Relaxed point defects in ZnSn3O7 (P63)

Each is one defect in a periodic cell, named by the atoms that it adds and removes. Nearby atoms may have rearranged, and its site needn't be the most stable one. Unless it was free, the lattice is the bulk crystal's, which may come from another functional.

One O vacancy (O41Sn18Zn6, charge +2), loosely relaxed in r2SCAN:
65
Lattice="7.9489 0 -4.7888 -3.9745 6.884 -4.7888 3.9745 6.884 4.7888" pbc="T T T"
Zn 4.012 6.96 -8.599
O 4.495 5.299 -7.393
O 2.297 7.291 -7.447
O 5.149 8.143 -7.372
Sn 4.579 9.809 -6.352
Sn 6.137 4.827 -6.276
Sn 1.123 6.062 -6.281
Zn 3.94 6.905 -6.216
O 7.451 1.621 -5.034
O 5.066 3.668 -4.969
O 2.81 5.66 -5.028
O -2.292 6.473 -5.01
O 5.647 6.487 -4.998
O 3.487 8.561 -5.027
O 6.165 9.682 -5.042
O 6.877 12.554 -4.988
O 0.639 7.517 -4.917
Sn 6.721 7.957 -4.188
Sn 5.783 2.044 -3.927
Sn 3.247 3.992 -3.924
Sn -1.122 7.69 -3.865
Zn 3.989 6.865 -3.827
Sn 1.826 8.858 -3.809
Sn 7.316 10.96 -3.806
O 3.965 2.278 -2.977
O 7.9 9.143 -2.994
O -0.025 9.146 -2.879
O 5.227 8.1 -2.701
O 6.767 3.263 -2.575
O 1.751 4.286 -2.551
O 9.612 4.384 -2.572
O 4.469 5.241 -2.645
O 2.339 7.235 -2.608
O 2.883 10.079 -2.554
O 5.724 11.207 -2.559
O 3.336 13.096 -2.572
O -1.111 3.198 -2.538
O -0.619 6.236 -2.507
Sn 0.71 2.859 -1.489
Sn 1.155 6.002 -1.472
Sn 4.695 9.746 -1.508
Sn 2.151 11.693 -1.477
Sn 5.915 4.693 -1.381
Sn 9.262 6.045 -1.361
Zn 3.979 6.906 -1.443
O 7.84 4.753 -0.726
O 3.991 11.458 -0.562
O 0.007 4.562 -0.528
O 5.642 6.47 -0.326
O 2.837 5.605 -0.237
O 8.542 7.534 -0.225
O 3.487 8.491 -0.247
O 6.208 9.42 -0.181
O 2.212 2.547 -0.115
O 5.014 3.557 -0.066
O 0.614 7.474 -0.108
O 1.116 10.529 -0.129
Zn 3.957 6.85 0.949
Sn 6.796 7.688 0.895
Sn 1.849 8.909 0.92
Sn 3.231 3.977 0.964
O 5.137 8.112 2.126
O 4.463 5.235 2.16
O 2.313 7.258 2.168
Zn 4.089 6.899 3.347

One Sn vacancy (O42Sn17Zn6, charge -4), loosely relaxed in r2SCAN:
65
Lattice="7.9489 0 -4.7888 -3.9745 6.884 -4.7888 3.9745 6.884 4.7888" pbc="T T T"
O 4.466 5.112 -7.388
O 2.175 7.25 -7.446
O 5.137 8.257 -7.419
Zn 3.982 6.887 -6.91
Sn 6.115 4.859 -6.259
Sn 1.088 6.058 -6.218
Sn 4.616 9.745 -6.25
O 7.382 1.74 -5.063
O 2.795 5.596 -5.074
O -2.224 6.363 -5.038
O 5.606 6.51 -5.035
O 3.391 8.556 -5.025
O 6.645 12.467 -5.023
O 5.083 3.648 -4.923
O 0.605 7.505 -4.935
O 6.154 9.486 -4.888
Zn 3.906 6.905 -4.054
Sn 5.801 1.989 -3.869
Sn 3.259 4.01 -3.906
Zn -1.219 7.659 -3.866
Sn 6.758 7.725 -3.89
Sn 1.715 8.882 -3.892
Sn 7.233 10.929 -3.859
O 3.935 2.288 -2.968
O -0.029 9.195 -2.933
O 7.901 9.163 -2.933
O 4.429 5.27 -2.66
O -1.121 3.232 -2.574
O 1.706 4.306 -2.593
O 9.6 4.323 -2.563
O 2.307 7.244 -2.638
O 5.082 8.101 -2.638
O 3.336 13.064 -2.609
O 6.763 3.232 -2.546
O -0.66 6.203 -2.491
O 7.27 6.243 -2.547
O 2.807 10.08 -2.549
O 5.677 11.179 -2.535
Sn 0.683 2.854 -1.495
Sn 6.055 4.845 -1.488
Sn 9.061 6.046 -1.5
Sn 1.088 6.05 -1.506
Sn 4.617 9.736 -1.504
Sn 2.076 11.72 -1.503
Zn 3.913 6.86 -1.416
O 7.888 4.6 -0.558
O 3.94 11.425 -0.562
O -0.005 4.568 -0.523
O 2.207 2.606 -0.234
O 5.036 3.667 -0.184
O 2.756 5.65 -0.213
O 5.569 6.483 -0.226
O 8.51 7.539 -0.183
O 3.458 8.489 -0.216
O 6.177 9.439 -0.172
O 1.056 10.489 -0.163
O 0.593 7.525 -0.135
Sn 3.197 3.936 0.902
Sn 6.757 7.695 0.918
Sn 1.804 8.914 0.924
Zn 3.913 6.829 1.204
O 4.38 5.178 2.165
O 2.247 7.313 2.191
O 5.132 8.1 2.165
Zn 4.006 6.884 4.087

One Sn vacancy (O42Sn17Zn6, charge -3, atomic moments summing to 0.9 μB), loosely relaxed in r2SCAN:
65
Lattice="7.9489 0 -4.7888 -3.9745 6.884 -4.7888 3.9745 6.884 4.7888" pbc="T T T"
O 5.143 8.265 -7.462
O 4.46 5.126 -7.394
O 2.172 7.253 -7.431
Zn 3.984 6.902 -6.909
Sn 6.11 4.863 -6.265
Sn 4.625 9.746 -6.259
Sn 1.093 6.041 -6.224
O 7.387 1.746 -5.052
O 2.779 5.597 -5.065
O 5.605 6.521 -5.055
O -2.221 6.363 -4.965
O 3.398 8.534 -5.049
O 6.661 12.478 -5.027
O 5.08 3.655 -4.924
O 0.575 7.511 -4.932
O 6.16 9.488 -4.902
Zn 3.919 6.89 -4.05
Sn 5.795 1.996 -3.869
Sn 3.26 4.006 -3.9
Zn -1.189 7.683 -3.878
Sn 6.759 7.723 -3.894
Sn 1.748 8.876 -3.904
Sn 7.226 10.935 -3.856
O 3.934 2.284 -2.961
O -0.068 9.145 -2.957
O 7.902 9.171 -2.945
O 4.431 5.267 -2.655
O 2.302 7.247 -2.651
O -1.123 3.236 -2.578
O 1.712 4.301 -2.58
O 9.609 4.322 -2.568
O 5.079 8.1 -2.645
O 3.32 13.073 -2.578
O 6.766 3.226 -2.536
O -0.659 6.216 -2.506
O 7.27 6.243 -2.547
O 2.789 10.068 -2.549
O 5.664 11.174 -2.538
Sn 0.672 2.857 -1.499
Sn 6.057 4.844 -1.483
Sn 1.085 6.053 -1.51
Sn 9.061 6.052 -1.504
Sn 4.62 9.725 -1.498
Sn 2.087 11.717 -1.508
Zn 3.916 6.86 -1.422
O 7.894 4.597 -0.559
O 3.932 11.421 -0.564
O -0.007 4.573 -0.53
O 2.224 2.589 -0.24
O 5.032 3.654 -0.161
O 2.756 5.657 -0.216
O 5.565 6.475 -0.213
O 8.512 7.532 -0.171
O 3.461 8.485 -0.214
O 6.17 9.436 -0.161
O 1.059 10.513 -0.168
O 0.595 7.537 -0.145
Sn 3.185 3.961 0.882
Sn 6.755 7.697 0.92
Sn 1.807 8.916 0.923
Zn 3.914 6.833 1.205
O 4.384 5.162 2.176
O 2.252 7.315 2.191
O 5.132 8.077 2.199
Zn 4.009 6.894 4.101

One interstitial O atom (O43Sn18Zn6, charge -2), loosely relaxed in r2SCAN:
67
Lattice="7.9489 0 -4.7888 -3.9745 6.884 -4.7888 3.9745 6.884 4.7888" pbc="T T T"
Zn 3.947 6.927 -8.643
O 4.467 5.346 -7.441
O 2.302 7.321 -7.445
O 5.139 8.161 -7.439
Sn 1.128 6.023 -6.353
Sn 6.115 4.864 -6.337
Sn 4.678 9.789 -6.278
Zn 3.941 6.944 -6.225
O 7.413 1.652 -5.056
O 5.628 6.507 -5.082
O 5.125 3.7 -4.987
O 2.739 5.868 -4.954
O -2.347 6.476 -4.996
O 0.603 7.559 -5
O 3.499 8.572 -5.03
O 6.762 12.53 -5.047
O 6.205 9.481 -4.931
Sn 3.139 3.956 -4.208
Sn 5.77 2.07 -3.915
Sn -1.152 7.722 -3.939
Sn 6.817 7.711 -3.949
Sn 1.823 8.925 -3.907
Zn 3.999 6.884 -3.815
Sn 7.084 10.927 -3.64
O 5.167 11.469 -3.093
O 3.937 2.349 -3.048
O 7.97 9.11 -3.002
O -0.031 9.179 -2.981
O 4.417 5.251 -2.691
O 5.155 8.136 -2.659
O -1.13 3.231 -2.611
O 6.827 3.214 -2.587
O 1.736 4.314 -2.628
O 9.672 4.325 -2.579
O -0.629 6.243 -2.602
O 7.296 6.234 -2.609
O 2.304 7.31 -2.641
O 2.796 10.082 -2.519
O 3.239 13.182 -2.447
Sn 0.684 2.868 -1.565
Sn 6.051 4.831 -1.57
Sn 1.153 6.032 -1.562
Sn 9.045 6.062 -1.493
Sn 4.755 9.815 -1.545
O 6.639 10.678 -1.48
Sn 2.092 11.701 -1.459
Zn 3.981 6.905 -1.446
O 0 4.588 -0.614
O 7.873 4.607 -0.635
O 3.966 11.474 -0.568
O 2.792 5.644 -0.27
O 5.598 6.443 -0.254
O 3.408 8.496 -0.3
O 2.202 2.59 -0.191
O 5.059 3.645 -0.194
O 0.609 7.511 -0.24
O 8.515 7.534 -0.166
O 1.033 10.591 -0.117
O 5.817 9.245 0.198
Sn 1.8 8.942 0.821
Sn 3.261 4.019 0.872
Zn 3.929 6.927 0.945
Sn 6.762 7.66 0.956
O 4.446 5.234 2.119
O 2.26 7.275 2.121
O 5.061 8.013 2.278
Zn 3.9 6.816 3.357

One interstitial O atom (O43Sn18Zn6, charge -1, atomic moments summing to 0.9 μB), loosely relaxed in r2SCAN:
67
Lattice="7.9489 0 -4.7888 -3.9745 6.884 -4.7888 3.9745 6.884 4.7888" pbc="T T T"
Zn 3.917 6.913 -8.646
O 4.456 5.323 -7.459
O 2.306 7.352 -7.421
O 5.121 8.153 -7.429
Sn 6.083 4.846 -6.328
Sn 1.091 6.107 -6.32
Sn 4.654 9.781 -6.281
Zn 3.949 6.913 -6.239
O 5.613 6.495 -5.065
O 6.788 12.531 -5.075
O 7.407 1.653 -5.045
O 5.035 3.675 -4.996
O 2.747 5.733 -5.014
O -2.351 6.493 -5.009
O 0.592 7.566 -4.965
O 3.466 8.547 -5.039
O 6.179 9.47 -4.925
Sn 3.193 4.003 -3.985
Sn 5.771 2.076 -3.903
Sn -1.175 7.725 -3.902
Sn 6.812 7.702 -3.926
Sn 1.812 8.937 -3.895
Zn 3.96 6.893 -3.845
Sn 7.168 10.9 -3.786
O 5.253 11.597 -3.056
O 3.961 2.327 -2.967
O 8.013 9.079 -3.026
O -0.033 9.184 -2.964
O 4.422 5.246 -2.68
O 2.287 7.287 -2.663
O 5.12 8.104 -2.664
O -1.133 3.225 -2.595
O 6.819 3.248 -2.584
O 1.716 4.318 -2.563
O 9.665 4.321 -2.566
O -0.651 6.229 -2.594
O 7.297 6.229 -2.583
O 2.824 10.097 -2.536
O 3.232 13.196 -2.47
O 6.533 10.554 -1.817
Sn 0.663 2.867 -1.522
Sn 6.069 4.85 -1.528
Sn 1.12 6.039 -1.537
Sn 9.059 6.068 -1.492
Zn 3.945 6.884 -1.461
Sn 4.689 9.768 -1.529
Sn 2.101 11.72 -1.468
O -0.04 4.587 -0.589
O 7.899 4.606 -0.592
O 3.981 11.477 -0.593
O 2.785 5.64 -0.265
O 5.604 6.485 -0.258
O 3.453 8.496 -0.293
O 2.196 2.585 -0.171
O 5.059 3.663 -0.178
O 0.608 7.509 -0.238
O 8.53 7.533 -0.148
O 1.071 10.567 -0.144
O 5.973 9.369 0.115
Sn 1.83 8.915 0.833
Sn 3.249 4.018 0.887
Zn 3.954 6.883 0.939
Sn 6.769 7.704 0.943
O 4.454 5.236 2.121
O 2.292 7.26 2.12
O 5.071 8.073 2.216
Zn 3.936 6.854 3.34

One interstitial Zn atom (O42Sn18Zn7, charge +2), loosely relaxed in r2SCAN:
67
Lattice="7.9489 0 -4.7888 -3.9745 6.884 -4.7888 3.9745 6.884 4.7888" pbc="T T T"
Zn 3.957 6.859 -8.599
O 4.455 5.265 -7.398
O 2.298 7.313 -7.422
O 5.109 8.15 -7.388
Sn 6.104 4.838 -6.263
Sn 1.151 6.033 -6.314
Zn 3.963 6.903 -6.205
Sn 4.624 9.755 -6.194
O 7.518 1.626 -5.033
O 2.776 5.695 -5.031
O -2.297 6.524 -4.971
O 5.629 6.491 -5.02
O 0.583 7.608 -4.967
O 3.448 8.511 -4.97
O 6.784 12.528 -5.02
O 5.066 3.659 -4.948
O 6.198 9.455 -4.927
Sn 5.865 2.051 -3.958
Sn 3.236 4.047 -3.964
Sn 6.814 7.722 -3.875
Sn 7.256 10.886 -3.874
Zn 4.007 6.872 -3.809
Sn -1.169 7.673 -3.717
Sn 1.885 8.913 -3.722
O 3.976 2.289 -3.04
O 0.001 9.175 -2.891
O 7.948 9.176 -2.931
O 4.438 5.208 -2.63
O 2.307 7.227 -2.603
O 5.135 8.104 -2.611
O -1.126 3.221 -2.545
O 6.79 3.194 -2.516
O 1.793 4.273 -2.512
O 9.634 4.296 -2.497
O -0.589 6.191 -2.502
O 7.328 6.243 -2.544
O 2.877 10.154 -2.5
O 5.719 11.183 -2.543
O 3.347 13.168 -2.521
Sn 0.665 2.867 -1.526
Sn 6.124 4.866 -1.526
Sn 9.089 6.06 -1.473
Sn 4.679 9.747 -1.478
Sn 1.16 6.006 -1.406
Zn 3.959 6.862 -1.418
Sn 2.163 11.764 -1.408
Zn 3.955 2.312 -1.213
O -0.004 4.543 -0.523
O 7.912 4.612 -0.524
O 4.014 11.49 -0.527
O 2.311 2.575 -0.169
O 5.045 3.589 -0.173
O 2.825 5.609 -0.18
O 5.598 6.44 -0.244
O 8.587 7.549 -0.16
O 3.484 8.509 -0.233
O 6.218 9.436 -0.163
O 0.634 7.521 -0.139
O 1.115 10.554 -0.137
Sn 6.794 7.658 0.828
Sn 1.825 8.92 0.913
Zn 3.964 6.914 0.978
Sn 3.259 4.058 1.077
O 4.506 5.266 2.189
O 2.334 7.274 2.178
O 5.19 8.119 2.161
Zn 3.996 6.878 3.371

One interstitial Sn atom (O42Sn19Zn6, charge +4), loosely relaxed in r2SCAN:
67
Lattice="7.9489 0 -4.7888 -3.9745 6.884 -4.7888 3.9745 6.884 4.7888" pbc="T T T"
Zn 4.013 6.923 -8.653
O 2.369 7.351 -7.461
O 5.111 8.222 -7.452
O 4.399 5.334 -7.372
Sn 1.127 6.066 -6.584
Sn 6.106 4.909 -6.335
Sn 4.636 9.828 -6.295
Zn 3.967 6.964 -6.219
O 7.452 1.631 -5.11
O 5.652 6.546 -5.065
O -2.342 6.565 -5.09
O 3.519 8.551 -5.055
O 5.142 3.701 -4.991
O 2.652 5.606 -4.953
O 6.224 9.605 -5.032
O 6.805 12.571 -5.022
O 0.599 7.368 -4.939
Sn -1.255 7.862 -3.952
Sn 5.882 2.123 -3.894
Sn 3.413 3.948 -3.941
Sn 6.709 7.923 -3.93
Sn 1.938 8.995 -3.865
Sn 7.28 10.961 -3.868
Zn 4.068 6.879 -3.829
Sn 0.97 5.785 -3.579
O 0.052 9.139 -2.976
O 4.034 2.293 -2.932
O 7.933 9.259 -2.931
O 2.232 7.238 -2.837
O 1.769 4.213 -2.69
O 9.62 4.44 -2.698
O -0.757 6.24 -2.741
O 7.448 6.241 -2.713
O 5.116 8.128 -2.656
O -1.067 3.293 -2.602
O 6.866 3.346 -2.595
O 4.41 5.281 -2.621
O 5.674 11.177 -2.606
O 3.298 13.104 -2.631
O 2.896 10.145 -2.46
Sn 0.708 2.882 -1.523
Sn 6.075 4.922 -1.504
Zn 3.516 6.801 -1.467
Sn 4.69 9.718 -1.466
Sn 2.14 11.775 -1.452
Sn 9.086 6.136 -1.245
O -0.066 4.532 -0.56
O 7.92 4.65 -0.55
O 4.057 11.578 -0.486
O 5.653 6.558 -0.328
O 3.438 8.473 -0.268
O 2.253 2.69 -0.187
O 5.16 3.656 -0.169
O 6.242 9.465 -0.189
O 2.799 5.562 -0.124
O 0.561 7.577 -0.119
O 8.578 7.646 -0.108
O 1.132 10.619 -0.119
Sn 0.932 5.752 0.604
Sn 3.457 3.981 0.946
Zn 4.098 6.912 0.882
Sn 6.792 7.766 0.894
Sn 1.829 8.988 0.909
O 2.184 7.166 2.051
O 5.133 8.144 2.123
O 4.493 5.28 2.157
Zn 3.944 6.904 3.278

One interstitial Sn atom (O42Sn19Zn6, charge +2), loosely relaxed in r2SCAN:
67
Lattice="7.9489 0 -4.7888 -3.9745 6.884 -4.7888 3.9745 6.884 4.7888" pbc="T T T"
Zn 3.865 6.83 -8.638
O 5.107 7.979 -7.467
O 4.468 5.222 -7.419
O 2.324 7.279 -7.359
Sn 4.69 9.777 -6.774
Sn 6.112 4.808 -6.248
Sn 1.139 6.043 -6.244
Zn 3.972 6.839 -6.218
O 7.448 1.597 -5.013
O 2.787 5.594 -5.038
O -2.367 6.418 -5.044
O 5.57 6.496 -5.001
O 0.532 7.495 -4.97
O 3.437 8.641 -4.965
O 6.057 9.54 -4.982
O 6.753 12.47 -5.034
O 5.067 3.654 -4.916
Sn 5.79 2.018 -3.905
Sn -1.201 7.62 -3.893
Sn 6.825 7.626 -3.875
Sn 1.644 8.805 -3.864
Sn 4.413 10.097 -3.854
Sn 7.42 10.888 -3.924
Sn 3.333 4.006 -3.775
Zn 3.897 6.848 -3.844
O 7.899 9.141 -2.954
O 4.021 2.253 -2.859
O -0.124 9.144 -2.926
O 9.684 4.431 -2.677
O 5.056 8.364 -2.673
O 6.791 3.275 -2.619
O 4.454 5.312 -2.619
O 2.278 7.251 -2.642
O 2.835 10.075 -2.592
O 5.658 11.098 -2.583
O 3.385 12.958 -2.594
O -1.12 3.19 -2.538
O 1.723 4.268 -2.546
O -0.651 6.2 -2.524
O 7.301 6.208 -2.482
Sn 0.681 2.838 -1.48
Sn 6.059 4.85 -1.47
Sn 1.113 6.008 -1.469
Sn 9.097 6.092 -1.488
Sn 2.107 11.702 -1.467
Zn 3.931 6.926 -1.449
Sn 4.731 9.722 -1
O 7.967 4.512 -0.561
O -0.011 4.553 -0.518
O 3.947 11.489 -0.479
O 2.82 5.641 -0.284
O 5.634 6.529 -0.262
O 3.454 8.44 -0.166
O 1.161 10.428 -0.195
O 2.169 2.531 -0.106
O 5.091 3.621 -0.15
O 0.621 7.499 -0.134
O 8.581 7.481 -0.097
O 6.393 9.403 -0.058
Sn 3.28 3.997 0.83
Zn 4.01 6.788 0.967
Sn 6.846 7.652 1.003
Sn 1.821 8.849 0.979
O 4.459 5.19 2.149
O 2.35 7.252 2.169
O 5.157 8.083 2.157
Zn 3.987 6.865 3.345

One interstitial Sn atom (O42Sn19Zn6, charge +3, atomic moments summing to 0.9 μB), loosely relaxed in r2SCAN:
67
Lattice="7.9489 0 -4.7888 -3.9745 6.884 -4.7888 3.9745 6.884 4.7888" pbc="T T T"
Zn 3.866 6.833 -8.632
O 5.106 7.99 -7.452
O 4.461 5.222 -7.419
O 2.324 7.277 -7.356
Sn 4.695 9.79 -6.786
Sn 6.107 4.804 -6.254
Sn 1.138 6.044 -6.247
Zn 3.971 6.842 -6.214
O 7.446 1.596 -5.008
O 2.786 5.592 -5.04
O -2.365 6.418 -5.038
O 5.568 6.507 -4.991
O 0.535 7.489 -4.965
O 3.432 8.64 -4.951
O 6.044 9.547 -4.989
O 6.754 12.466 -5.026
O 5.068 3.659 -4.916
Sn 5.782 2.018 -3.909
Sn -1.203 7.624 -3.892
Sn 6.829 7.626 -3.872
Sn 1.642 8.804 -3.862
Sn 4.412 10.097 -3.855
Sn 7.418 10.885 -3.927
Sn 3.335 4.002 -3.777
Zn 3.892 6.845 -3.84
O 7.891 9.143 -2.965
O 4.02 2.252 -2.862
O -0.121 9.147 -2.928
O 9.689 4.438 -2.676
O 5.059 8.37 -2.67
O 6.794 3.269 -2.615
O 4.456 5.311 -2.616
O 2.278 7.253 -2.642
O 2.843 10.075 -2.594
O 5.653 11.095 -2.59
O 3.386 12.958 -2.593
O -1.123 3.186 -2.54
O 1.727 4.27 -2.547
O -0.658 6.204 -2.52
O 7.302 6.207 -2.481
Sn 0.681 2.839 -1.482
Sn 6.06 4.847 -1.473
Sn 1.113 6.006 -1.47
Sn 9.1 6.091 -1.488
Sn 2.11 11.705 -1.469
Zn 3.928 6.918 -1.446
Sn 4.735 9.715 -1.012
O 7.971 4.499 -0.572
O -0.016 4.553 -0.525
O 3.954 11.477 -0.492
O 2.819 5.641 -0.278
O 5.637 6.526 -0.262
O 3.457 8.442 -0.174
O 1.161 10.431 -0.197
O 2.163 2.535 -0.097
O 5.1 3.623 -0.144
O 0.619 7.497 -0.135
O 8.581 7.472 -0.101
O 6.389 9.403 -0.063
Sn 3.285 3.999 0.827
Zn 4.012 6.788 0.97
Sn 6.85 7.652 1.001
Sn 1.821 8.849 0.975
O 4.46 5.192 2.154
O 2.349 7.253 2.172
O 5.159 8.084 2.157
Zn 3.99 6.869 3.35

O in place of one Zn atom (O43Sn18Zn5, charge -2), loosely relaxed in r2SCAN:
66
Lattice="7.9489 0 -4.7888 -3.9745 6.884 -4.7888 3.9745 6.884 4.7888" pbc="T T T"
O 4.953 8.254 -8.218
O 4.533 5.187 -7.453
O 2.208 7.254 -7.461
O 5.286 8.015 -6.773
Zn 3.829 6.753 -6.566
Sn 6.125 4.845 -6.274
Sn 1.091 6.001 -6.341
Sn 4.607 9.8 -6.1
O 7.333 1.795 -5.229
O -2.204 6.355 -5.177
O 2.819 5.633 -5.102
O 0.633 7.481 -5.008
O 3.406 8.508 -4.993
O 6.668 12.439 -5.039
O 5.111 3.656 -4.933
O 5.68 6.413 -4.931
O 6.174 9.501 -4.817
Sn -1.151 7.634 -4.06
Sn 5.852 2.002 -3.885
Sn 3.298 4.01 -3.924
Zn 3.981 6.886 -3.943
Sn 6.809 7.717 -3.867
Sn 1.776 8.892 -3.896
Sn 7.3 10.93 -3.859
O 3.983 2.287 -2.989
O -0.09 9.106 -3.032
O 7.968 9.166 -2.937
O -1.094 3.288 -2.669
O 1.717 4.344 -2.656
O 2.306 7.26 -2.662
O 3.337 13.046 -2.657
O 9.605 4.237 -2.555
O 4.424 5.257 -2.628
O -0.651 6.249 -2.597
O 5.121 8.081 -2.621
O 2.846 10.049 -2.584
O 6.828 3.201 -2.5
O 7.311 6.227 -2.536
O 5.723 11.16 -2.545
Sn 0.692 2.871 -1.62
Sn 2.086 11.662 -1.595
Sn 6.069 4.85 -1.489
Sn 9.099 6.048 -1.522
Sn 1.115 6.063 -1.529
Sn 4.664 9.718 -1.497
Zn 3.93 6.868 -1.372
O 0.027 4.583 -0.609
O 3.941 11.432 -0.613
O 7.891 4.647 -0.508
O 2.324 2.594 -0.396
O 5.056 3.643 -0.166
O 2.749 5.65 -0.234
O 5.582 6.468 -0.22
O 0.6 7.54 -0.189
O 8.569 7.538 -0.201
O 3.494 8.494 -0.234
O 6.223 9.451 -0.193
O 1.083 10.486 -0.217
Sn 3.188 3.974 0.854
Sn 6.811 7.703 0.863
Sn 1.838 8.905 0.889
Zn 3.979 6.83 1.243
O 4.373 5.12 2.137
O 2.276 7.284 2.133
O 5.198 8.107 2.126
Zn 3.963 6.907 4.194

O in place of one Zn atom (O43Sn18Zn5, charge -4), loosely relaxed in r2SCAN:
66
Lattice="7.9489 0 -4.7888 -3.9745 6.884 -4.7888 3.9745 6.884 4.7888" pbc="T T T"
O 4.482 5.2 -7.417
O 2.054 7.171 -7.357
Zn 3.954 6.974 -6.83
O 5.795 8.043 -6.817
Sn 4.638 9.688 -6.43
Sn 6.116 4.804 -6.278
Sn 1.078 5.98 -6.166
O 7.076 1.692 -5.677
O 3.452 8.456 -5.129
O 6.734 12.481 -5.058
O 5.118 3.598 -4.957
O 2.78 5.55 -5.007
O -2.163 6.443 -5.006
O 5.679 6.329 -4.916
O 0.59 7.489 -4.867
O 6.091 9.555 -4.82
Zn 3.964 6.826 -4.025
Sn 6.767 7.748 -3.971
Sn 5.971 1.965 -3.881
Sn 3.345 3.955 -3.886
Sn 1.861 8.9 -3.935
Sn 7.222 10.943 -3.853
Sn -1.161 7.694 -3.757
O 7.958 1.512 -3.451
O 4.043 2.252 -2.978
O 0.072 9.21 -2.986
O 7.941 9.175 -2.986
O -1.096 3.349 -2.781
O 2.333 7.244 -2.66
O 5.095 8.08 -2.655
O 1.78 4.239 -2.561
O 9.669 4.276 -2.636
O 4.435 5.263 -2.621
O -0.548 6.093 -2.599
O 2.856 10.079 -2.571
O 3.321 13.035 -2.573
O 6.72 3.349 -2.523
O 7.325 6.313 -2.549
O 5.703 11.159 -2.487
Sn 0.664 2.806 -1.585
Sn 6.119 4.927 -1.486
Sn 1.162 5.996 -1.505
Sn 9.139 6.044 -1.546
Sn 4.663 9.706 -1.494
Sn 2.075 11.728 -1.517
Zn 3.953 6.872 -1.388
O 0.023 4.512 -0.577
O 7.981 4.581 -0.62
O 3.91 11.39 -0.545
O 2.799 5.616 -0.278
O 0.57 7.565 -0.287
Zn 0.032 0.16 -0.172
O 5.097 3.655 -0.195
O 5.614 6.489 -0.205
O 8.603 7.497 -0.188
O 3.496 8.486 -0.236
O 6.242 9.421 -0.191
O 1.045 10.526 -0.216
O 2.203 2.515 -0.148
Sn 3.283 3.992 0.843
Sn 6.879 7.679 0.89
Sn 1.812 8.919 0.851
Zn 3.99 6.9 1.336
O 2.164 7.194 1.912
O 4.43 5.168 2.118
O 5.276 8.127 2.109

O in place of one Zn atom (O43Sn18Zn5, charge -1, atomic moments summing to 0.9 μB), loosely relaxed in r2SCAN:
66
Lattice="7.9489 0 -4.7888 -3.9745 6.884 -4.7888 3.9745 6.884 4.7888" pbc="T T T"
O 5.022 8.454 -8.308
O 4.53 5.216 -7.454
O 2.276 7.238 -7.469
O 5.256 8.116 -6.939
Zn 3.871 6.764 -6.469
Sn 1.127 5.979 -6.376
Sn 6.111 4.828 -6.277
Sn 4.586 9.858 -6.048
O 7.367 1.765 -5.173
O 2.818 5.613 -5.092
O -2.221 6.352 -5.147
O 6.648 12.43 -5.053
O 5.619 6.478 -5.028
O 0.689 7.481 -5.05
O 3.436 8.479 -5.012
O 5.119 3.65 -4.913
O 6.182 9.493 -4.854
Sn -1.067 7.565 -4.093
Sn 5.84 1.994 -3.854
Sn 3.295 3.995 -3.919
Zn 3.962 6.86 -3.889
Sn 6.785 7.719 -3.88
Sn 1.797 8.894 -3.901
Sn 7.309 10.94 -3.869
O 3.972 2.277 -2.966
O -0.089 9.07 -3.048
O 7.954 9.168 -2.952
O 2.295 7.256 -2.654
O -1.115 3.257 -2.645
O 1.726 4.327 -2.634
O 4.42 5.256 -2.632
O -0.647 6.236 -2.596
O 7.288 6.225 -2.558
O 5.113 8.079 -2.625
O 2.858 10.048 -2.595
O 5.728 11.136 -2.563
O 3.343 13.057 -2.639
O 6.821 3.201 -2.475
O 9.593 4.247 -2.545
Sn 0.673 2.869 -1.635
Sn 2.109 11.658 -1.587
Sn 6.053 4.857 -1.482
Sn 1.116 6.047 -1.514
Sn 9.075 6.067 -1.526
Sn 4.665 9.714 -1.49
Zn 3.919 6.868 -1.354
O 0.01 4.571 -0.606
O 3.957 11.439 -0.613
O 7.864 4.691 -0.48
O 2.302 2.573 -0.362
O 5.048 3.637 -0.157
O 2.748 5.633 -0.216
O 5.57 6.47 -0.213
O 0.587 7.524 -0.183
O 8.566 7.547 -0.189
O 3.489 8.493 -0.229
O 6.217 9.441 -0.181
O 1.092 10.491 -0.215
Sn 3.2 3.971 0.897
Sn 6.804 7.695 0.87
Sn 1.823 8.897 0.878
Zn 3.97 6.824 1.237
O 2.278 7.295 2.148
O 5.189 8.091 2.146
O 4.385 5.125 2.162
Zn 3.946 6.867 4.106
